Relaxed structures from a DFT study of a free-standing 0.94 nm thick (110) film of Ta (Im-3m); 4 atomic layers

They can include metastable forms, forms that only their symmetry keeps from distorting, and reference structures, such as a clean host or a free molecule. Many lattices were held, and may come from another functional.

A film (4 Ta atoms), relaxed in PBEsol:
4
Lattice="2.8655 0 0 -0.9551 2.7016 0 0 0 22" pbc="T T F"
Ta 0.955 1.351 7.661
Ta 0 0 9.843
Ta 0.955 1.351 12.157
Ta 0 0 14.339

A film (4 Ta atoms), relaxed in r2SCAN:
4
Lattice="2.8655 0 0 -0.9551 2.7016 0 0 0 22" pbc="T T F"
Ta 0.955 1.351 7.603
Ta 0 0 9.83
Ta 0.955 1.351 12.17
Ta 0 0 14.397
